Relaxed point defects in Cd2GeSe4 (I-4)

Each is one defect in a periodic cell, named by the atoms that it adds and removes. Nearby atoms may have rearranged, and its site needn't be the most stable one. Unless it was free, the lattice is the bulk crystal's, which may come from another functional.

One Se vacancy (Cd16Ge8Se31, charge +2), relaxed in r2SCAN+rVV10:
55
Lattice="-11.4337 0 0 0 -11.4337 0 -5.7169 -5.7169 11.3152" pbc="T T T"
Ge -8.572 -8.578 0.005
Ge -2.885 -8.606 0.04
Cd -11.383 -5.696 0.044
Cd -5.721 -5.697 0.047
Ge -2.893 -2.845 0.028
Se -9.655 -10.108 1.473
Se -3.984 -10.102 1.516
Se -7.471 -7.097 1.5
Se -1.765 -7.085 1.482
Se -9.612 -4.353 1.515
Se -3.947 -4.354 1.524
Se -7.452 -1.363 1.476
Se -1.74 -1.353 1.47
Cd -11.397 -8.584 2.682
Cd -11.474 -2.942 2.703
Cd -5.727 -8.601 2.797
Cd -5.714 -2.85 2.797
Se -10.029 -12.517 4.126
Se -13.019 -10.181 4.134
Se -10.05 -6.788 4.104
Se -4.268 -12.517 4.177
Se -7.264 -10.321 4.195
Se -4.283 -6.821 4.184
Se -12.939 -4.58 4.19
Se -7.168 -4.583 4.194
Ge -11.836 -11.738 5.307
Cd -8.21 -8.156 5.312
Cd -8.651 -2.895 5.626
Cd -2.926 -2.865 5.639
Ge -5.742 -11.418 5.675
Ge -11.473 -5.718 5.676
Ge -5.675 -5.644 5.707
Cd -2.964 -8.485 5.761
Se -6.847 -12.984 7.08
Se -12.465 -7.299 7.149
Se -10.355 -4.236 7.146
Se -12.531 -12.876 7.176
Se -4.663 -9.945 7.178
Se -6.781 -7.131 7.212
Se -4.524 -4.233 7.217
Cd -14.359 -11.405 8.529
Cd -14.187 -5.762 8.498
Cd -8.618 -5.702 8.513
Cd -8.186 -11.702 8.9
Se -12.794 -15.368 9.823
Se -7.13 -15.398 9.847
Se -15.789 -13.182 9.849
Se -12.795 -9.717 9.82
Se -15.727 -7.462 9.817
Se -10.067 -7.495 9.805
Se -10.076 -13.173 9.852
Se -7.057 -9.616 9.865
Ge -14.261 -8.574 11.311
Cd -11.431 -5.727 11.275
Cd -5.701 -5.724 11.27

One Se vacancy (Cd16Ge8Se31, charge -2), relaxed in r2SCAN+rVV10:
55
Lattice="-11.4337 0 0 0 -11.4337 0 -5.7169 -5.7169 11.3152" pbc="T T T"
Cd -0.032 -11.42 0.025
Cd -11.375 -5.679 0.041
Ge -2.844 -2.87 0.039
Ge -8.556 -2.841 0.008
Se -4.008 -9.954 1.375
Se -7.427 -7.088 1.433
Se -1.721 -7.061 1.448
Se -9.694 -10.044 1.491
Se -4.003 -4.358 1.499
Se -9.64 -4.301 1.536
Se -1.768 -1.365 1.528
Se -7.42 -1.348 1.46
Cd -5.765 -2.897 2.846
Cd -11.501 -8.597 2.859
Cd -5.76 -8.59 2.869
Cd -11.409 -2.808 2.893
Se -13.073 -10.341 3.996
Se -4.245 -12.616 4.163
Se -10.045 -12.478 4.221
Se -7.201 -10.335 4.194
Se -4.291 -6.801 4.163
Se -12.8 -4.701 4.168
Se -7.257 -4.583 4.226
Se -9.871 -7.198 4.447
Cd -2.873 -8.616 5.531
Cd -8.622 -14.168 5.65
Ge -5.726 -11.493 5.644
Cd -14.149 -2.851 5.634
Ge -11.363 -5.845 5.693
Ge -5.75 -5.71 5.692
Ge -11.406 -10.999 5.754
Cd -8.837 -9.124 6.203
Se -12.506 -12.833 7.103
Se -4.6 -9.969 7.089
Se -12.558 -7.311 7.147
Se -6.815 -7.223 7.136
Se -10.318 -4.275 7.131
Se -4.517 -4.226 7.092
Se -6.826 -12.909 7.186
Cd -8.653 -11.019 8.144
Cd -14.297 -11.48 8.404
Cd -14.273 -5.753 8.449
Cd -8.554 -5.756 8.438
Se -9.928 -12.983 9.645
Se -12.827 -15.397 9.798
Se -7.11 -15.421 9.805
Se -15.783 -13.155 9.841
Se -12.846 -9.711 9.805
Se -10.03 -7.485 9.829
Se -7.05 -9.672 9.935
Se -15.764 -7.437 9.851
Ge -8.581 -14.185 11.21
Cd -11.403 -11.452 11.229
Ge -14.299 -14.293 11.303
Cd -11.414 -5.704 11.254

One Se vacancy (Cd16Ge8Se31, charge +1, atomic moments summing to 0.6 μB), relaxed in r2SCAN+rVV10:
55
Lattice="-11.4337 0 0 0 -11.4337 0 -5.7169 -5.7169 11.3152" pbc="T T T"
Ge -8.595 -8.588 0.013
Ge -2.892 -8.606 0.021
Cd -11.385 -5.703 0.043
Cd -5.738 -5.701 0.021
Ge -2.89 -2.848 0.021
Se -9.687 -10.091 1.498
Se -3.989 -10.104 1.498
Se -7.472 -7.102 1.492
Se -1.77 -7.09 1.461
Se -3.967 -4.355 1.507
Se -9.652 -4.334 1.516
Se -7.454 -1.371 1.47
Se -1.751 -1.363 1.472
Cd -11.495 -8.64 2.764
Cd -5.725 -8.605 2.795
Cd -11.473 -2.885 2.805
Cd -5.727 -2.857 2.811
Se -10.03 -12.536 4.137
Se -10.077 -6.807 4.096
Se -4.273 -12.518 4.167
Se -12.987 -10.307 4.162
Se -7.259 -10.319 4.187
Se -4.279 -6.838 4.177
Se -12.958 -4.597 4.176
Se -7.182 -4.596 4.197
Cd -8.253 -8.185 5.316
Cd -14.284 -14.234 5.649
Cd -8.66 -2.846 5.581
Ge -11.458 -11.358 5.663
Ge -5.733 -11.411 5.671
Cd -2.896 -8.561 5.66
Ge -11.488 -5.717 5.67
Ge -5.673 -5.657 5.691
Se -6.836 -12.979 7.08
Se -12.482 -7.3 7.138
Se -10.351 -4.23 7.119
Se -12.536 -12.885 7.164
Se -4.639 -9.94 7.161
Se -6.798 -7.14 7.195
Se -4.519 -4.226 7.173
Cd -14.33 -11.456 8.474
Cd -14.21 -5.763 8.471
Cd -8.632 -5.7 8.488
Cd -8.211 -11.702 8.873
Se -12.82 -15.393 9.836
Se -7.134 -15.414 9.838
Se -15.795 -13.184 9.846
Se -10.093 -13.186 9.829
Se -12.827 -9.72 9.813
Se -15.742 -7.455 9.814
Se -10.068 -7.504 9.793
Se -7.065 -9.629 9.851
Ge -14.28 -8.577 11.311
Cd -11.44 -5.743 11.27
Cd -5.706 -5.727 11.29

One Se vacancy (Cd16Ge8Se31, charge -1, atomic moments summing to 0.6 μB), relaxed in r2SCAN+rVV10:
55
Lattice="-11.4337 0 0 0 -11.4337 0 -5.7169 -5.7169 11.3152" pbc="T T T"
Cd -0.027 -11.412 0.008
Ge -8.565 -2.843 0.005
Ge -2.875 -2.848 0.023
Se -4.006 -9.968 1.401
Se -7.456 -7.076 1.44
Se -9.687 -10.047 1.478
Se -1.716 -7.057 1.451
Se -3.985 -4.353 1.499
Se -9.68 -4.315 1.503
Se -7.427 -1.357 1.465
Se -1.768 -1.359 1.507
Cd -11.467 -8.58 2.83
Cd -5.779 -8.583 2.847
Cd -5.742 -2.883 2.846
Cd -11.443 -2.833 2.867
Se -12.915 -10.341 4.14
Se -4.229 -12.588 4.18
Se -9.995 -12.534 4.18
Se -7.211 -10.327 4.214
Se -4.284 -6.834 4.165
Se -12.827 -4.687 4.187
Se -7.238 -4.607 4.189
Se -9.878 -7.148 4.432
Cd -8.601 -14.239 5.634
Cd -2.852 -8.604 5.575
Cd -14.166 -14.281 5.663
Ge -5.714 -11.468 5.654
Ge -11.376 -5.819 5.705
Ge -5.759 -5.745 5.673
Ge -11.255 -11.14 5.773
Cd -8.842 -9.073 6.107
Se -12.464 -12.827 7.128
Se -4.593 -9.958 7.108
Se -6.85 -7.25 7.14
Se -10.315 -4.259 7.139
Se -4.568 -4.238 7.09
Se -6.874 -12.877 7.174
Se -12.548 -7.284 7.173
Cd -8.67 -11.087 8.183
Cd -14.28 -11.457 8.421
Cd -8.559 -5.741 8.45
Cd -14.29 -5.734 8.457
Se -9.969 -13.011 9.682
Se -12.832 -15.384 9.792
Se -7.115 -15.403 9.806
Se -15.78 -13.157 9.806
Se -12.834 -9.697 9.81
Se -10.057 -7.473 9.812
Se -15.77 -7.439 9.845
Se -7.105 -9.654 9.868
Ge -8.58 -14.196 11.235
Ge -14.307 -14.281 11.293
Cd -17.122 -11.397 11.295
Cd -11.418 -11.438 11.262
Cd -11.432 -5.694 11.256

One Cd vacancy (Cd15Ge8Se32, charge -2), relaxed in r2SCAN+rVV10:
55
Lattice="-11.4337 0 0 0 -11.4337 0 -5.7169 -5.7169 11.3152" pbc="T T T"
Ge -8.59 -8.61 0.07
Ge -2.852 -2.83 0.065
Se -9.683 -10.128 1.424
Se -7.444 -1.395 1.448
Se -1.731 -1.305 1.379
Se -3.979 -10.05 1.463
Se -7.439 -7.063 1.482
Se -1.752 -7.103 1.469
Se -3.985 -4.378 1.496
Se -9.679 -4.339 1.488
Cd -11.388 -8.639 2.678
Cd -11.496 -2.802 2.675
Cd -5.731 -8.59 2.784
Cd -5.705 -2.851 2.788
Se -9.992 -12.587 4.169
Se -4.243 -12.537 4.166
Se -12.895 -10.281 4.17
Se -7.201 -10.326 4.16
Se -4.266 -6.859 4.191
Se -10.008 -6.85 4.158
Se -12.878 -4.58 4.158
Se -7.181 -4.576 4.186
Ge -11.441 -11.437 5.647
Cd -8.577 -8.559 5.611
Cd -2.857 -2.863 5.618
Cd -8.586 -14.288 5.674
Ge -5.723 -11.433 5.667
Cd -14.279 -8.569 5.68
Ge -11.44 -5.716 5.668
Ge -5.725 -5.721 5.677
Se -12.564 -12.915 7.136
Se -10.291 -9.967 7.115
Se -6.859 -7.198 7.15
Se -4.564 -4.257 7.135
Se -6.813 -12.942 7.162
Se -4.607 -9.944 7.153
Se -12.562 -7.176 7.174
Se -10.288 -4.27 7.156
Cd -8.576 -11.466 8.495
Cd -14.293 -11.418 8.506
Cd -14.363 -5.778 8.615
Cd -8.505 -5.671 8.614
Se -12.841 -15.398 9.835
Se -10.082 -13.166 9.828
Se -12.802 -9.695 9.832
Se -10.038 -7.472 9.827
Se -7.032 -15.42 9.917
Se -15.738 -13.161 9.857
Se -7.144 -9.713 9.851
Se -15.852 -7.437 9.926
Ge -8.544 -14.311 11.256
Cd -11.433 -11.426 11.304
Cd -5.715 -11.429 11.314
Ge -14.341 -8.558 11.259
Cd -11.43 -5.716 11.277

One Cd vacancy (Cd15Ge8Se32, charge -1, atomic moments summing to 0.6 μB), relaxed in r2SCAN+rVV10:
55
Lattice="-11.4337 0 0 0 -11.4337 0 -5.7169 -5.7169 11.3152" pbc="T T T"
Ge -2.793 -8.68 0.071
Ge -8.61 -8.592 0.086
Se -1.765 -1.238 1.269
Se -7.42 -7.004 1.423
Se -7.451 -1.41 1.426
Se -9.627 -10.109 1.505
Se -1.728 -7.121 1.506
Se -9.703 -4.329 1.482
Se -3.932 -4.328 1.467
Se -4.065 -10.046 1.551
Cd -11.492 -2.74 2.627
Cd -11.363 -8.637 2.748
Cd -5.789 -8.513 2.836
Cd -5.714 -2.858 2.775
Se -4.229 -12.564 4.149
Se -10.021 -12.532 4.142
Se -12.858 -4.523 4.141
Se -12.923 -10.266 4.184
Se -7.208 -10.329 4.153
Se -9.982 -6.822 4.168
Se -4.254 -6.814 4.19
Se -7.187 -4.581 4.155
Cd -8.58 -14.248 5.586
Ge -5.701 -11.418 5.64
Cd -8.588 -8.563 5.622
Ge -11.474 -11.43 5.656
Cd -14.274 -8.526 5.693
Ge -11.414 -5.67 5.659
Ge -5.731 -5.695 5.67
Cd -2.875 -2.874 5.655
Se -6.819 -12.927 7.116
Se -10.317 -9.962 7.123
Se -4.598 -9.945 7.143
Se -6.847 -7.193 7.138
Se -10.252 -4.2 7.143
Se -12.562 -12.929 7.155
Se -12.554 -7.114 7.164
Se -4.613 -4.232 7.161
Cd -8.568 -11.452 8.445
Cd -14.339 -11.474 8.513
Cd -8.515 -5.659 8.544
Cd -14.374 -5.738 8.613
Se -12.861 -15.36 9.839
Se -9.921 -13.288 9.814
Se -12.791 -9.765 9.818
Se -7.138 -9.691 9.806
Se -10.11 -7.443 9.758
Se -15.824 -13.206 9.875
Se -15.815 -7.488 9.869
Se -6.994 -15.937 10.395
Cd -11.327 -11.485 11.244
Ge -14.314 -8.592 11.242
Cd -11.461 -17.125 11.272
Cd -5.741 -11.409 11.314
Ge -8.619 -8.53 11.259

One Ge vacancy (Cd16Ge7Se32, charge -4), relaxed in r2SCAN+rVV10:
55
Lattice="-11.4337 0 0 0 -11.4337 0 -5.7169 -5.7169 11.3152" pbc="T T T"
Cd -5.708 -11.414 0.003
Ge -8.597 -8.593 0.02
Ge -8.57 -2.875 -0.001
Ge -2.864 -2.847 0.008
Cd -11.435 -11.428 0.118
Se -7.398 -7.098 1.445
Se -3.966 -10.055 1.504
Se -1.722 -7.096 1.461
Se -9.685 -4.369 1.468
Se -4.026 -4.358 1.454
Se -7.436 -1.393 1.47
Se -1.753 -1.418 1.534
Se -9.672 -10.04 1.564
Cd -5.707 -8.587 2.866
Cd -5.722 -2.858 2.863
Cd -11.324 -2.81 2.943
Cd -11.555 -8.658 2.969
Se -4.255 -12.56 4.198
Se -10.088 -12.452 4.186
Se -7.197 -10.291 4.204
Se -4.239 -6.861 4.222
Se -9.971 -6.826 4.156
Se -12.917 -4.604 4.154
Se -7.197 -4.583 4.205
Se -12.781 -10.429 4.256
Cd -8.676 -14.107 5.467
Cd -14.192 -8.753 5.505
Ge -11.444 -5.718 5.644
Ge -5.728 -11.434 5.683
Ge -5.721 -5.719 5.667
Cd -14.143 -14.214 5.764
Cd -8.721 -8.63 5.776
Se -12.491 -12.903 7.139
Se -6.856 -12.924 7.145
Se -4.592 -9.959 7.148
Se -10.379 -9.943 7.134
Se -12.567 -7.201 7.13
Se -6.82 -7.219 7.135
Se -10.298 -4.223 7.091
Se -4.603 -4.211 7.106
Cd -14.241 -11.574 8.335
Cd -8.652 -11.308 8.315
Cd -14.291 -5.695 8.419
Cd -8.592 -5.73 8.409
Se -12.833 -15.421 9.846
Se -10.015 -13.175 9.765
Se -12.877 -9.689 9.766
Se -10.054 -7.428 9.839
Se -7.122 -15.471 9.867
Se -15.792 -13.179 9.863
Se -7.105 -9.689 9.853
Se -15.761 -7.393 9.87
Cd -11.437 -11.428 11.179
Ge -8.592 -14.277 11.312
Cd -5.725 -11.422 11.302

One Ge vacancy (Cd16Ge7Se32, charge -3, atomic moments summing to 0.6 μB), relaxed in r2SCAN+rVV10:
55
Lattice="-11.4337 0 0 0 -11.4337 0 -5.7169 -5.7169 11.3152" pbc="T T T"
Cd -5.717 -11.42 0.005
Ge -8.595 -8.586 0.015
Ge -8.575 -2.869 0.001
Ge -2.861 -2.85 -0.001
Cd -11.432 -11.428 0.084
Se -3.96 -10.063 1.509
Se -9.684 -10.039 1.545
Se -7.414 -7.098 1.455
Se -1.73 -7.082 1.451
Se -9.692 -4.38 1.451
Se -4.012 -4.348 1.458
Se -7.448 -1.389 1.484
Se -1.731 -1.427 1.515
Cd -11.551 -8.629 2.919
Cd -5.724 -8.599 2.859
Cd -11.314 -2.831 2.913
Cd -5.7 -2.842 2.861
Se -10.137 -12.482 4.25
Se -4.226 -12.543 4.213
Se -7.207 -10.315 4.207
Se -4.244 -6.866 4.199
Se -9.975 -6.83 4.16
Se -12.917 -4.597 4.159
Se -7.188 -4.58 4.184
Se -12.655 -10.378 4.381
Cd -8.668 -14.145 5.484
Cd -14.193 -8.703 5.534
Ge -11.442 -5.71 5.648
Ge -5.724 -11.436 5.691
Cd -8.736 -8.653 5.74
Ge -5.724 -5.725 5.652
Cd -14.125 -14.203 5.757
Se -4.576 -9.96 7.146
Se -10.476 -9.919 7.128
Se -12.571 -7.176 7.143
Se -6.84 -7.232 7.112
Se -10.285 -4.237 7.104
Se -4.602 -4.213 7.091
Se -12.437 -12.947 7.204
Se -6.87 -12.917 7.15
Cd -14.218 -11.551 8.337
Cd -8.706 -11.334 8.29
Cd -14.308 -5.689 8.436
Cd -8.571 -5.726 8.423
Se -12.83 -15.417 9.845
Se -15.772 -13.174 9.837
Se -10.03 -13.181 9.782
Se -12.869 -9.689 9.787
Se -7.146 -9.707 9.809
Se -10.048 -7.426 9.834
Se -7.113 -15.45 9.859
Se -15.768 -7.411 9.856
Cd -11.44 -11.43 11.211
Ge -8.59 -14.281 11.314
Cd -5.731 -11.423 11.263

One interstitial Se atom (Cd16Ge8Se33, charge -2), loosely relaxed in r2SCAN+rVV10:
57
Lattice="-11.4337 0 0 0 -11.4337 0 -5.7169 -5.7169 11.3152" pbc="T T T"
Ge -2.957 -8.614 0.015
Cd -5.669 -5.628 0.02
Ge -2.422 -3.031 0.089
Cd -0.09 -11.462 0.156
Ge -8.429 -2.736 0.216
Se -11.63 -3.875 0.823
Se -1.766 -7.063 1.297
Se -7.51 -7.041 1.42
Se -7.22 -1.1 1.43
Se -9.698 -10.018 1.515
Se -4.13 -9.98 1.522
Se -3.938 -4.35 1.525
Se -2.01 -1.064 1.616
Se -9.106 -4.077 1.974
Cd -11.468 -8.451 2.73
Cd -5.644 -2.769 2.718
Cd -5.839 -8.488 2.854
Cd -11.849 -2.625 3.091
Se -7.1 -4.607 4.041
Se -12.966 -10.209 4.077
Se -10.033 -12.522 4.15
Se -7.226 -10.297 4.235
Se -4.23 -6.883 4.192
Se -10.018 -6.803 4.231
Se -4.226 -12.54 4.257
Se -13.037 -4.613 4.357
Cd -8.608 -2.951 5.453
Ge -11.523 -11.351 5.579
Ge -5.742 -11.445 5.697
Cd -14.282 -8.564 5.695
Cd -8.608 -8.557 5.726
Ge -5.704 -5.714 5.667
Cd -2.962 -14.29 5.836
Ge -11.486 -5.715 5.754
Se -6.879 -13.053 7.032
Se -12.554 -12.852 7.119
Se -10.433 -9.933 7.085
Se -6.774 -7.258 7.14
Se -10.243 -4.249 7.141
Se -4.575 -9.971 7.162
Se -12.544 -7.228 7.249
Se -4.627 -4.309 7.264
Cd -8.842 -11.711 8.215
Cd -8.53 -5.804 8.487
Cd -14.219 -11.34 8.554
Cd -14.343 -5.808 8.601
Se -7.389 -9.848 9.197
Se -15.65 -13.268 9.679
Se -12.813 -15.437 9.783
Se -7.153 -15.431 9.876
Se -10.192 -13.24 9.851
Se -12.79 -9.584 9.895
Se -9.826 -7.573 9.889
Se -15.764 -7.467 10.031
Cd -6.065 -11.682 10.6
Cd -11.215 -5.733 11.091
Ge -14.257 -14.33 11.303

One interstitial Cd atom (Cd17Ge8Se32, charge +2), relaxed in r2SCAN+rVV10:
57
Lattice="-11.4337 0 0 0 -11.4337 0 -5.7169 -5.7169 11.3152" pbc="T T T"
Se -1.437 -7.21 1.295
Se -4.283 -4.123 1.278
Se -7.472 -1.271 1.43
Se -9.65 -10.074 1.476
Se -3.924 -10.03 1.504
Se -7.498 -7.051 1.457
Se -9.609 -4.31 1.473
Se -1.759 -1.339 1.489
Cd -5.83 -8.654 2.684
Cd -11.293 -2.713 2.682
Cd -2.869 -5.659 2.807
Cd -11.306 -8.659 2.947
Cd -5.838 -2.662 2.945
Se -7.171 -4.589 4.139
Se -9.906 -12.49 4.185
Se -4.234 -12.443 4.187
Se -12.889 -10.332 4.187
Se -7.227 -10.295 4.188
Se -9.949 -6.759 4.159
Se -4.382 -7.09 4.361
Se -12.738 -4.272 4.353
Cd -8.557 -14.268 5.642
Ge -11.388 -11.415 5.686
Ge -5.739 -11.374 5.687
Cd -8.547 -8.511 5.657
Ge -11.372 -5.723 5.727
Ge -5.753 -5.634 5.717
Cd -14.353 -14.085 5.788
Cd -14.18 -8.696 5.804
Se -6.81 -12.91 7.148
Se -10.296 -9.89 7.134
Se -12.474 -12.876 7.215
Se -4.634 -9.921 7.2
Se -12.518 -7.172 7.193
Se -6.81 -7.162 7.174
Se -10.297 -4.185 7.15
Se -4.584 -4.186 7.158
Cd -8.56 -11.402 8.427
Cd -14.285 -11.407 8.464
Cd -14.282 -5.676 8.509
Cd -8.554 -5.664 8.461
Se -12.833 -9.601 9.749
Se -12.8 -15.353 9.818
Se -7.083 -15.372 9.803
Se -15.754 -13.179 9.764
Se -10.035 -13.141 9.79
Se -7.103 -9.646 9.794
Se -15.78 -7.415 9.816
Se -10.04 -7.395 9.78
Cd -11.593 -11.485 11.125
Cd -16.978 -11.293 11.151
Ge -8.536 -8.472 11.24
Cd -11.399 -17.096 11.273
Cd -5.715 -17.105 11.297
Ge -14.309 -14.28 11.295
Ge -8.602 -14.309 11.253
Ge -14.269 -8.507 11.283

One interstitial Ge atom (Cd16Ge9Se32, charge +4), relaxed in r2SCAN+rVV10:
57
Lattice="-11.4337 0 0 0 -11.4337 0 -5.7169 -5.7169 11.3152" pbc="T T T"
Se -9.668 -10.107 1.448
Se -1.517 -7.126 1.401
Se -4.157 -4.258 1.389
Se -7.435 -1.287 1.421
Se -3.92 -10.075 1.499
Se -7.533 -7.084 1.489
Se -9.578 -4.317 1.508
Se -1.759 -1.339 1.481
Cd -5.841 -8.708 2.616
Cd -11.296 -2.714 2.634
Ge -2.833 -5.694 2.805
Cd -11.251 -8.697 2.979
Cd -5.843 -2.671 2.967
Se -4.233 -12.424 4.132
Se -12.867 -10.384 4.125
Se -9.916 -6.775 4.145
Se -7.174 -4.606 4.112
Se -9.9 -12.545 4.166
Se -7.225 -10.284 4.179
Se -4.26 -7.004 4.228
Se -12.849 -4.405 4.253
Cd -8.554 -2.853 5.645
Ge -11.374 -11.448 5.653
Ge -5.735 -11.377 5.658
Cd -8.524 -8.528 5.675
Ge -11.359 -5.857 5.739
Ge -5.74 -5.549 5.712
Cd -2.968 -14.032 5.766
Cd -14.122 -8.774 5.759
Se -6.786 -12.926 7.124
Se -10.304 -9.914 7.109
Se -4.61 -9.91 7.149
Se -6.734 -7.15 7.128
Se -10.346 -4.234 7.105
Se -12.482 -12.912 7.171
Se -12.539 -7.241 7.209
Se -4.551 -4.165 7.167
Cd -8.553 -11.422 8.371
Cd -8.545 -5.689 8.45
Cd -14.275 -11.412 8.455
Cd -14.276 -5.697 8.529
Se -12.794 -15.358 9.806
Se -7.116 -15.326 9.828
Se -15.768 -13.182 9.774
Se -10.068 -13.122 9.761
Se -7.057 -9.698 9.761
Se -12.8 -9.634 9.785
Se -15.771 -7.452 9.809
Se -10.008 -7.484 9.797
Ge -8.711 -14.328 11.231
Cd -11.641 -11.546 11.159
Cd -16.908 -11.267 11.159
Ge -8.427 -8.499 11.216
Cd -11.395 -5.698 11.227
Ge -14.313 -14.304 11.286
Ge -14.256 -8.52 11.291
Cd -5.718 -5.685 11.251

One interstitial Ge atom (Cd16Ge9Se32, charge +2), relaxed in r2SCAN+rVV10:
57
Lattice="-11.4337 0 0 0 -11.4337 0 -5.7169 -5.7169 11.3152" pbc="T T T"
Se -1.519 -7.3 1.342
Se -9.652 -10.113 1.444
Se -4.155 -4.234 1.352
Se -3.987 -10.072 1.482
Se -7.499 -7.102 1.47
Se -9.636 -4.306 1.499
Se -7.424 -1.336 1.463
Se -1.774 -1.343 1.459
Ge -1.777 -4.862 1.892
Cd -5.695 -8.523 2.806
Cd -11.288 -2.661 2.784
Cd -11.273 -8.708 2.962
Cd -5.797 -2.742 2.987
Se -7.173 -10.263 4.141
Se -9.958 -6.767 4.13
Se -4.181 -6.784 4.128
Se -9.871 -12.457 4.218
Se -4.225 -12.468 4.187
Se -12.905 -10.34 4.173
Se -7.185 -4.613 4.156
Se -12.853 -4.328 4.386
Cd -2.864 -8.569 5.613
Cd -8.554 -8.542 5.623
Ge -5.686 -5.718 5.634
Cd -8.542 -14.286 5.657
Ge -11.415 -11.41 5.686
Ge -5.729 -11.361 5.665
Ge -11.399 -5.766 5.705
Cd -3.01 -14.103 5.865
Se -6.793 -12.895 7.137
Se -10.305 -9.894 7.128
Se -4.598 -9.896 7.143
Se -12.549 -7.23 7.144
Se -6.783 -7.221 7.11
Se -10.318 -4.221 7.121
Se -12.487 -12.897 7.195
Se -4.644 -4.252 7.18
Cd -14.266 -11.373 8.431
Cd -8.563 -11.407 8.407
Cd -8.522 -5.699 8.376
Cd -14.282 -5.717 8.47
Se -15.7 -13.217 9.722
Se -10.062 -7.398 9.712
Se -12.793 -15.399 9.787
Se -7.111 -15.382 9.783
Se -10.053 -13.157 9.754
Se -7.105 -9.686 9.816
Se -12.804 -9.648 9.811
Se -15.757 -7.454 9.82
Cd -16.908 -11.389 11.119
Ge -8.674 -14.369 11.227
Cd -11.576 -11.546 11.176
Ge -8.586 -8.453 11.192
Ge -14.275 -14.324 11.284
Ge -14.262 -8.534 11.311
Cd -11.432 -5.703 11.258
Cd -5.719 -5.693 11.253

One interstitial Ge atom (Cd16Ge9Se32, charge +3, atomic moments summing to 0.7 μB), relaxed in r2SCAN+rVV10:
57
Lattice="-11.4337 0 0 0 -11.4337 0 -5.7169 -5.7169 11.3152" pbc="T T T"
Se -1.447 -7.216 1.278
Se -4.206 -4.203 1.331
Se -7.446 -1.297 1.429
Se -9.651 -10.104 1.451
Se -3.912 -10.065 1.481
Se -7.511 -7.077 1.467
Se -9.597 -4.325 1.49
Se -1.754 -1.344 1.475
Cd -5.822 -8.691 2.635
Cd -11.287 -2.709 2.656
Ge -2.799 -5.706 2.807
Cd -11.272 -8.687 2.948
Cd -5.832 -2.689 2.956
Se -12.877 -10.362 4.144
Se -9.943 -6.765 4.144
Se -7.181 -4.606 4.13
Se -9.894 -12.517 4.177
Se -4.233 -12.44 4.151
Se -7.22 -10.293 4.173
Se -4.345 -7.048 4.3
Se -12.775 -4.303 4.339
Cd -8.545 -8.527 5.649
Cd -8.554 -14.281 5.65
Ge -11.384 -11.436 5.663
Ge -5.735 -11.38 5.666
Ge -11.366 -5.782 5.735
Ge -5.758 -5.604 5.721
Cd -2.965 -14.052 5.794
Cd -14.159 -8.734 5.763
Se -6.793 -12.919 7.133
Se -10.303 -9.907 7.114
Se -6.777 -7.18 7.145
Se -10.312 -4.215 7.141
Se -12.475 -12.9 7.189
Se -4.616 -9.922 7.168
Se -12.529 -7.213 7.19
Se -4.575 -4.19 7.17
Cd -8.555 -11.414 8.393
Cd -8.559 -5.713 8.448
Cd -14.273 -11.413 8.455
Cd -14.273 -5.696 8.515
Se -12.789 -15.366 9.805
Se -7.095 -15.385 9.781
Se -15.752 -13.195 9.755
Se -10.045 -13.145 9.758
Se -7.075 -9.674 9.769
Se -12.807 -9.635 9.771
Se -15.762 -7.451 9.81
Se -10.033 -7.467 9.786
Cd -11.601 -11.532 11.143
Cd -16.927 -11.285 11.133
Ge -8.642 -14.345 11.208
Ge -8.482 -8.499 11.226
Cd -11.398 -5.697 11.245
Ge -14.304 -14.303 11.282
Ge -14.255 -8.53 11.289
Cd -5.708 -5.692 11.261

One interstitial Ge atom (Cd16Ge9Se32, charge +1, atomic moments summing to 0.6 μB), loosely relaxed in r2SCAN+rVV10:
57
Lattice="-11.4337 0 0 0 -11.4337 0 -5.7169 -5.7169 11.3152" pbc="T T T"
Ge -8.546 -2.827 0
Se -9.683 -10.087 1.441
Se -1.548 -7.174 1.357
Se -7.498 -7.087 1.449
Se -4.124 -4.284 1.382
Se -1.775 -1.28 1.45
Se -4.065 -10.132 1.481
Se -9.656 -4.298 1.5
Se -7.438 -1.338 1.467
Ge -1.618 -4.765 1.952
Cd -5.699 -8.53 2.776
Cd -11.268 -2.578 2.757
Cd -11.318 -8.607 2.902
Cd -5.773 -2.769 2.926
Se -12.886 -10.311 4.147
Se -7.179 -10.258 4.141
Se -4.185 -6.784 4.114
Se -4.238 -12.483 4.184
Se -9.846 -12.443 4.246
Se -9.931 -6.774 4.173
Se -7.189 -4.598 4.163
Se -12.805 -4.282 4.406
Cd -8.56 -8.566 5.645
Cd -2.866 -8.568 5.598
Ge -5.694 -5.731 5.625
Cd -8.542 -14.296 5.693
Ge -11.42 -11.391 5.679
Ge -5.738 -11.369 5.656
Ge -11.393 -5.767 5.72
Cd -3.025 -14.112 5.854
Se -10.313 -9.899 7.148
Se -4.592 -9.906 7.13
Se -12.555 -7.238 7.149
Se -6.773 -7.243 7.102
Se -12.502 -12.891 7.168
Se -6.799 -12.88 7.153
Se -4.649 -4.264 7.17
Se -10.31 -4.242 7.154
Cd -14.265 -11.378 8.432
Cd -8.526 -5.753 8.398
Cd -8.586 -11.42 8.464
Cd -14.292 -5.725 8.469
Se -7.105 -15.424 9.705
Se -15.702 -13.224 9.706
Se -10.087 -13.197 9.714
Se -10.06 -7.441 9.744
Se -12.808 -15.41 9.782
Se -12.809 -9.663 9.814
Se -7.101 -9.69 9.834
Se -15.756 -7.462 9.821
Cd -16.916 -11.425 11.138
Ge -8.658 -14.401 11.236
Cd -11.522 -11.548 11.161
Ge -8.578 -8.484 11.247
Cd -11.452 -5.727 11.25
Cd -5.73 -5.671 11.212
Ge -14.28 -14.32 11.279
